Relaxed structures from a DFT study of the reaction NH3(g) → NH2* + H* (dissociative adsorption) at facing atoms of two dimer rows (bare Si and bare Si) on clean Si(001)-2×1

They can include metastable forms, forms that only their symmetry keeps from distorting, and reference structures, such as a clean host or a free molecule. Many lattices were held, and may come from another functional. Learned potentials proposed many of the starting structures, and made any amorphous part.

A slab (35 H, 1 N and 112 Si atoms), relaxed in r2SCAN+rVV10 with the first 64 atoms held:
148
Lattice="15.3748 0 0 0 15.3748 0 0 0 25" pbc="T T F"
H 1.922 0.789 6
H 5.766 0.789 6
H 9.609 0.789 6
H 13.453 0.789 6
H 1.922 3.055 6
H 5.766 3.055 6
H 9.609 3.055 6
H 13.453 3.055 6
H 1.922 4.633 6
H 5.766 4.633 6
H 9.609 4.633 6
H 13.453 4.633 6
H 1.922 6.899 6
H 5.766 6.899 6
H 9.609 6.899 6
H 13.453 6.899 6
H 1.922 8.476 6
H 5.766 8.476 6
H 9.609 8.476 6
H 13.453 8.476 6
H 1.922 10.742 6
H 5.766 10.742 6
H 9.609 10.742 6
H 13.453 10.742 6
H 1.922 12.32 6
H 5.766 12.32 6
H 9.609 12.32 6
H 13.453 12.32 6
H 1.922 14.586 6
H 5.766 14.586 6
H 9.609 14.586 6
H 13.453 14.586 6
Si 1.922 1.922 6.968
Si 5.766 1.922 6.968
Si 9.609 1.922 6.968
Si 13.453 1.922 6.968
Si 1.922 5.766 6.968
Si 5.766 5.766 6.968
Si 9.609 5.766 6.968
Si 13.453 5.766 6.968
Si 1.922 9.609 6.968
Si 5.766 9.609 6.968
Si 9.609 9.609 6.968
Si 13.453 9.609 6.968
Si 1.922 13.453 6.968
Si 5.766 13.453 6.968
Si 9.609 13.453 6.968
Si 13.453 13.453 6.968
Si 0 1.922 8.327
Si 3.844 1.922 8.327
Si 7.687 1.922 8.327
Si 11.531 1.922 8.327
Si 0 5.766 8.327
Si 3.844 5.766 8.327
Si 7.687 5.766 8.327
Si 11.531 5.766 8.327
Si 0 9.609 8.327
Si 3.844 9.609 8.327
Si 7.687 9.609 8.327
Si 11.531 9.609 8.327
Si 0 13.453 8.327
Si 3.844 13.453 8.327
Si 7.687 13.453 8.327
Si 11.531 13.453 8.327
Si 3.862 0 9.685
Si 7.624 0 9.681
Si 11.548 0 9.685
Si 15.316 0 9.681
Si 3.897 3.843 9.682
Si 7.67 3.842 9.683
Si 11.584 3.843 9.684
Si 15.36 3.843 9.685
Si 3.866 7.687 9.682
Si 7.632 7.687 9.681
Si 11.556 7.687 9.678
Si 15.319 7.687 9.677
Si 3.897 11.531 9.682
Si 7.67 11.533 9.683
Si 11.584 11.532 9.684
Si 15.36 11.532 9.685
Si 1.895 0 10.941
Si 9.577 0.001 10.938
Si 1.897 7.688 10.934
Si 9.593 7.688 10.934
Si 9.631 3.845 10.953
Si 1.947 3.851 10.954
Si 1.946 11.525 10.954
Si 9.631 11.532 10.953
Si 5.74 0 11.142
Si 13.431 -0.001 11.137
Si 5.79 3.835 11.127
Si 13.477 3.835 11.13
Si 5.748 7.687 11.134
Si 13.434 7.687 11.131
Si 5.79 11.539 11.127
Si 13.477 11.539 11.13
Si 1.928 1.92 12.27
Si 9.608 1.917 12.27
Si 1.95 5.781 12.27
Si 9.632 5.777 12.264
Si 1.949 9.595 12.271
Si 9.632 9.601 12.263
Si 1.927 13.456 12.271
Si 9.609 13.46 12.271
Si 5.77 1.922 12.55
Si 13.462 1.918 12.546
Si 5.75 5.751 12.525
Si 13.434 5.757 12.526
Si 5.75 9.623 12.525
Si 13.434 9.616 12.526
Si 5.77 13.453 12.549
Si 13.462 13.456 12.547
Si 0.112 1.807 13.806
Si 7.794 1.803 13.81
Si 3.745 2.025 13.805
Si 11.434 2.011 13.793
Si 3.735 5.706 13.784
Si 11.422 5.696 13.788
Si 0.085 5.806 13.763
Si 7.783 5.797 13.753
Si 0.084 9.565 13.764
Si 7.783 9.576 13.752
Si 3.735 9.67 13.784
Si 11.42 9.677 13.785
Si 3.745 13.352 13.805
Si 11.434 13.362 13.795
Si 0.112 13.566 13.806
Si 7.794 13.571 13.811
Si 2.86 0.001 14.545
Si 10.538 -0.001 14.539
Si 1.029 3.82 14.529
Si 8.719 3.809 14.523
Si 1.028 11.551 14.529
Si 8.718 11.564 14.524
Si 0.853 7.685 14.925
Si 10.85 7.687 14.88
Si 3.29 7.688 14.972
Si 8.469 7.687 14.991
Si 10.934 3.847 15.211
Si 3.246 3.863 15.227
Si 3.245 11.513 15.226
Si 10.934 11.525 15.211
Si 0.632 -0.001 15.265
Si 8.313 -0.001 15.275
H 7.924 7.688 16.376
N 4.074 7.69 16.503
H 4.052 6.86 17.08
H 4.063 8.528 17.069

A slab (35 H, 1 N and 112 Si atoms), relaxed in r2SCAN+rVV10 with the first 64 atoms held:
148
Lattice="15.3748 0 0 0 15.3748 0 0 0 25" pbc="T T F"
H 1.922 0.789 6
H 5.766 0.789 6
H 9.609 0.789 6
H 13.453 0.789 6
H 1.922 3.055 6
H 5.766 3.055 6
H 9.609 3.055 6
H 13.453 3.055 6
H 1.922 4.633 6
H 5.766 4.633 6
H 9.609 4.633 6
H 13.453 4.633 6
H 1.922 6.899 6
H 5.766 6.899 6
H 9.609 6.899 6
H 13.453 6.899 6
H 1.922 8.476 6
H 5.766 8.476 6
H 9.609 8.476 6
H 13.453 8.476 6
H 1.922 10.742 6
H 5.766 10.742 6
H 9.609 10.742 6
H 13.453 10.742 6
H 1.922 12.32 6
H 5.766 12.32 6
H 9.609 12.32 6
H 13.453 12.32 6
H 1.922 14.586 6
H 5.766 14.586 6
H 9.609 14.586 6
H 13.453 14.586 6
Si 1.922 1.922 6.968
Si 5.766 1.922 6.968
Si 9.609 1.922 6.968
Si 13.453 1.922 6.968
Si 1.922 5.766 6.968
Si 5.766 5.766 6.968
Si 9.609 5.766 6.968
Si 13.453 5.766 6.968
Si 1.922 9.609 6.968
Si 5.766 9.609 6.968
Si 9.609 9.609 6.968
Si 13.453 9.609 6.968
Si 1.922 13.453 6.968
Si 5.766 13.453 6.968
Si 9.609 13.453 6.968
Si 13.453 13.453 6.968
Si 0 1.922 8.327
Si 3.844 1.922 8.327
Si 7.687 1.922 8.327
Si 11.531 1.922 8.327
Si 0 5.766 8.327
Si 3.844 5.766 8.327
Si 7.687 5.766 8.327
Si 11.531 5.766 8.327
Si 0 9.609 8.327
Si 3.844 9.609 8.327
Si 7.687 9.609 8.327
Si 11.531 9.609 8.327
Si 0 13.453 8.327
Si 3.844 13.453 8.327
Si 7.687 13.453 8.327
Si 11.531 13.453 8.327
Si 3.86 0 9.683
Si 7.624 0 9.683
Si 11.551 0 9.685
Si 15.316 0 9.685
Si 3.901 3.843 9.681
Si 7.671 3.843 9.683
Si 11.598 3.844 9.683
Si 15.356 3.842 9.683
Si 3.856 7.687 9.681
Si 7.623 7.687 9.677
Si 11.55 7.687 9.683
Si 15.308 7.687 9.678
Si 3.902 11.531 9.681
Si 7.671 11.532 9.683
Si 11.598 11.53 9.683
Si 15.356 11.533 9.683
Si 1.897 0 10.946
Si 9.58 0 10.938
Si 1.946 3.844 10.94
Si 9.642 3.843 10.937
Si 1.886 7.687 10.934
Si 9.578 7.687 10.931
Si 1.946 11.531 10.94
Si 9.642 11.532 10.937
Si 5.736 -0.001 11.14
Si 13.428 0 11.143
Si 5.791 3.841 11.133
Si 13.483 3.847 11.145
Si 5.737 7.687 11.131
Si 13.425 7.687 11.141
Si 5.792 11.533 11.133
Si 13.483 11.527 11.145
Si 1.93 1.924 12.269
Si 9.612 1.923 12.264
Si 1.919 5.764 12.253
Si 9.609 5.768 12.259
Si 1.92 9.61 12.252
Si 9.61 9.607 12.258
Si 1.93 13.451 12.27
Si 9.612 13.452 12.265
Si 5.763 1.922 12.546
Si 5.756 5.763 12.534
Si 5.757 9.611 12.535
Si 5.763 13.452 12.546
Si 13.461 1.923 12.552
Si 13.463 5.771 12.555
Si 13.463 9.603 12.556
Si 13.461 13.451 12.551
Si 0.116 1.821 13.803
Si 7.792 1.815 13.795
Si 3.743 2.033 13.81
Si 11.429 2.028 13.798
Si 3.713 5.688 13.754
Si 11.423 5.666 13.799
Si 0.12 5.891 13.807
Si 7.785 5.867 13.781
Si 0.121 9.482 13.806
Si 7.786 9.505 13.781
Si 3.714 9.687 13.753
Si 11.424 9.709 13.799
Si 3.743 13.342 13.811
Si 11.431 13.348 13.799
Si 0.116 13.552 13.803
Si 7.792 13.557 13.795
Si 2.863 0 14.548
Si 10.542 0 14.529
Si 8.673 3.843 14.528
Si 0.995 3.859 14.522
Si 10.53 7.687 14.549
Si 0.995 11.513 14.521
Si 8.675 11.529 14.528
Si 3.013 7.688 14.775
Si 8.317 -0.001 15.248
Si 10.897 3.846 15.249
Si 3.219 3.874 15.23
Si 8.284 7.686 15.245
Si 3.219 11.501 15.229
Si 10.899 11.529 15.249
Si 0.636 -0.001 15.251
Si 0.659 7.686 15.29
H 4.904 7.69 16.425
N 3.885 7.688 16.518
H 3.619 6.858 17.05
H 3.616 8.516 17.052
